Relaxed crystal structures

GeW18S35 (P3m1), relaxed in vdW-DF3-opt2:
{"group": "P3m1", "cell": {"a": 9.535, "c": 12.212}, "sites": [["Ge", "1a", 0, 0, 0.3904], ["S", "1b", "1/3", "2/3", 0.3803], ["S", "1c", "2/3", "1/3", 0.3788], ["S", "6e", 0.3354, -0.0003, 0.3806], ["S", "1a", 0, 0, 0.1292], ["S", "1b", "1/3", "2/3", 0.1236], ["S", "1c", "2/3", "1/3", 0.1225], ["S", "6e", 0.3331, -0.0015, 0.1229], ["W", "3d", 0.2225, 0.7775, 0.2523], ["W", "3d", 0.5551, 0.4449, 0.2508], ["W", "3d", 0.886, 0.114, 0.2535], ["W", "1a", 0, 0, 0.7498], ["W", "1b", "1/3", "2/3", 0.7478], ["W", "1c", "2/3", "1/3", 0.7482], ["W", "6e", 0.3332, 0, 0.748], ["S", "3d", 0.2221, 0.7779, 0.6196], ["S", "3d", 0.5556, 0.4444, 0.6198], ["S", "3d", 0.89, 0.11, 0.6197], ["S", "3d", 0.2223, 0.7777, 0.8768], ["S", "3d", 0.5555, 0.4445, 0.8769], ["S", "3d", 0.8885, 0.1115, 0.8775]]}

TiW17S36 (P-6m2), relaxed in vdW-DF3-opt2:
{"group": "P-6m2", "cell": {"a": 9.542, "c": 12.225}, "sites": [["Ti", "1a", 0, 0, 0], ["W", "1c", "1/3", "2/3", 0], ["W", "1e", "2/3", "1/3", 0], ["W", "3k", 0.1111, 0.8889, 0.5], ["W", "3k", 0.4445, 0.5555, 0.5], ["W", "3k", 0.7778, 0.2222, 0.5], ["W", "6l", 0.0013, 0.3354, 0], ["S", "2g", 0, 0, 0.3715], ["S", "2h", "1/3", "2/3", 0.3716], ["S", "2i", "2/3", "1/3", 0.3717], ["S", "6n", 0.1121, 0.8879, 0.1266], ["S", "6n", 0.4441, 0.5559, 0.1284], ["S", "6n", 0.7781, 0.2219, 0.1276], ["S", "12o", 0.0001, 0.3333, 0.3716]]}

PdW18S35 (P3m1), relaxed in vdW-DF3-opt2:
{"group": "P3m1", "cell": {"a": 9.48, "c": 12.299}, "sites": [["Pd", "1a", 0, 0, 0.4144], ["S", "1b", "1/3", "2/3", 0.3783], ["S", "1c", "2/3", "1/3", 0.3797], ["S", "6e", 0.3297, -0.0006, 0.3786], ["S", "1a", 0, 0, 0.1227], ["S", "1b", "1/3", "2/3", 0.1227], ["S", "1c", "2/3", "1/3", 0.1234], ["S", "6e", 0.3333, 0.0014, 0.1225], ["W", "3d", 0.2216, 0.7784, 0.2506], ["W", "3d", 0.5555, 0.4445, 0.2514], ["W", "3d", 0.8903, 0.1097, 0.2505], ["W", "1a", 0, 0, 0.75], ["W", "1b", "1/3", "2/3", 0.7477], ["W", "1c", "2/3", "1/3", 0.7478], ["W", "6e", 0.3331, -0.0002, 0.7478], ["S", "3d", 0.2222, 0.7778, 0.6195], ["S", "3d", 0.5555, 0.4445, 0.6196], ["S", "3d", 0.89, 0.11, 0.6199], ["S", "3d", 0.2223, 0.7777, 0.8763], ["S", "3d", 0.5555, 0.4445, 0.8762], ["S", "3d", 0.8884, 0.1116, 0.8769]]}

HgW18S35 (P3m1), relaxed in vdW-DF3-opt2:
{"group": "P3m1", "cell": {"a": 9.501, "c": 12.387}, "sites": [["Hg", "1a", 0, 0, 0.4329], ["S", "1b", "1/3", "2/3", 0.3797], ["S", "1c", "2/3", "1/3", 0.3806], ["S", "6e", 0.333, 0.0003, 0.3811], ["S", "1a", 0, 0, 0.1298], ["S", "1b", "1/3", "2/3", 0.1277], ["S", "1c", "2/3", "1/3", 0.1268], ["S", "6e", 0.3339, 0.0005, 0.1256], ["W", "3d", 0.221, 0.779, 0.2538], ["W", "3d", 0.5553, 0.4447, 0.2536], ["W", "3d", 0.8875, 0.1125, 0.2525], ["W", "1a", 0, 0, 0.7567], ["W", "1b", "1/3", "2/3", 0.7535], ["W", "1c", "2/3", "1/3", 0.7537], ["W", "6e", 0.3333, -0.0002, 0.7541], ["S", "3d", 0.2221, 0.7779, 0.6265], ["S", "3d", 0.5555, 0.4445, 0.6266], ["S", "3d", 0.8898, 0.1102, 0.6277], ["S", "3d", 0.2225, 0.7775, 0.8813], ["S", "3d", 0.5556, 0.4444, 0.8813], ["S", "3d", 0.8883, 0.1117, 0.8823]]}

OsW17S36 (Amm2), relaxed in vdW-DF3-opt2:
{"group": "Amm2", "cell": {"a": 12.343, "b": 9.515, "c": 16.439}, "sites": [["Os", "2a", 0, 0, 0], ["W", "2a", 0, 0, 0.324], ["W", "2a", 0, 0, 0.6581], ["W", "2b", 0.5, 0, 0.2137], ["W", "2b", 0.5, 0, 0.5471], ["W", "2b", 0.5, 0, 0.8806], ["W", "4d", 0, 0.1571, 0.4906], ["W", "4d", 0, 0.1697, 0.1577], ["W", "4d", 0, 0.1704, 0.8234], ["W", "4e", 0.5, 0.1667, 0.0472], ["W", "4e", 0.5, 0.1666, 0.3805], ["W", "4e", 0.5, 0.1666, 0.7139], ["S", "4c", 0.1219, 0, 0.8852], ["S", "4c", 0.1273, 0, 0.2121], ["S", "4c", 0.1316, 0, 0.5487], ["S", "4c", 0.3723, 0, 0.3248], ["S", "4c", 0.3723, 0, 0.6584], ["S", "4c", 0.3723, 0, 0.9918], ["S", "8f", 0.1268, 0.1713, 0.0462], ["S", "8f", 0.1279, 0.1659, 0.3794], ["S", "8f", 0.1287, 0.1658, 0.7135], ["S", "8f", 0.3722, 0.1668, 0.1583], ["S", "8f", 0.3723, 0.1667, 0.4916], ["S", "8f", 0.3723, 0.1666, 0.8251]]}

RuW18S35 (P3m1), relaxed in vdW-DF3-opt2:
{"group": "P3m1", "cell": {"a": 9.483, "c": 12.278}, "sites": [["Ru", "1a", 0, 0, 0.4124], ["S", "1b", "1/3", "2/3", 0.379], ["S", "1c", "2/3", "1/3", 0.3804], ["S", "6e", 0.3286, -0.0016, 0.3793], ["S", "1a", 0, 0, 0.1209], ["S", "1b", "1/3", "2/3", 0.122], ["S", "1c", "2/3", "1/3", 0.1239], ["S", "6e", 0.3336, 0.0009, 0.123], ["W", "3d", 0.2223, 0.7777, 0.2507], ["W", "3d", 0.5555, 0.4445, 0.2519], ["W", "3d", 0.8914, 0.1086, 0.2507], ["W", "1a", 0, 0, 0.7498], ["W", "1b", "1/3", "2/3", 0.7477], ["W", "1c", "2/3", "1/3", 0.7476], ["W", "6e", 0.3331, -0.0003, 0.7476], ["S", "3d", 0.2223, 0.7777, 0.6192], ["S", "3d", 0.5555, 0.4445, 0.6192], ["S", "3d", 0.89, 0.11, 0.6194], ["S", "3d", 0.2222, 0.7778, 0.8764], ["S", "3d", 0.5555, 0.4445, 0.8762], ["S", "3d", 0.8884, 0.1116, 0.8769]]}

HfW17S36 (P-6m2), relaxed in optB86b-vdW:
{"group": "P-6m2", "cell": {"a": 9.582, "c": 12.321}, "sites": [["Hf", "1a", 0, 0, 0], ["W", "1c", "1/3", "2/3", 0], ["W", "1e", "2/3", "1/3", 0], ["W", "3k", 0.1111, 0.8889, 0.5], ["W", "3k", 0.4444, 0.5556, 0.5], ["W", "3k", 0.7778, 0.2222, 0.5], ["W", "6l", 0.0017, 0.3372, 0], ["S", "2g", 0, 0, 0.3728], ["S", "2h", "1/3", "2/3", 0.3729], ["S", "2i", "2/3", "1/3", 0.3729], ["S", "6n", 0.1165, 0.8835, 0.1285], ["S", "6n", 0.444, 0.556, 0.1274], ["S", "6n", 0.778, 0.222, 0.1263], ["S", "12o", 0, 0.3333, 0.3729]]}

W18CS35 (P3m1), relaxed in vdW-DF3-opt2:
{"group": "P3m1", "cell": {"a": 9.502, "c": 12.311}, "sites": [["C", "1a", 0, 0, 0.3285], ["S", "1b", "1/3", "2/3", 0.3809], ["S", "1c", "2/3", "1/3", 0.3802], ["S", "6e", 0.3302, -0.0008, 0.3797], ["S", "1a", 0, 0, 0.1152], ["S", "1b", "1/3", "2/3", 0.1239], ["S", "1c", "2/3", "1/3", 0.126], ["S", "6e", 0.334, -0.0009, 0.1246], ["W", "3d", 0.2228, 0.7772, 0.2525], ["W", "3d", 0.5548, 0.4452, 0.2527], ["W", "3d", 0.8912, 0.1088, 0.2508], ["W", "1a", 0, 0, 0.7506], ["W", "1b", "1/3", "2/3", 0.7497], ["W", "1c", "2/3", "1/3", 0.7499], ["W", "6e", 0.3333, 0, 0.7499], ["S", "3d", 0.2221, 0.7779, 0.6219], ["S", "3d", 0.5555, 0.4445, 0.622], ["S", "3d", 0.8893, 0.1107, 0.622], ["S", "3d", 0.2223, 0.7777, 0.8779], ["S", "3d", 0.5556, 0.4444, 0.8779], ["S", "3d", 0.8886, 0.1114, 0.8781]]}
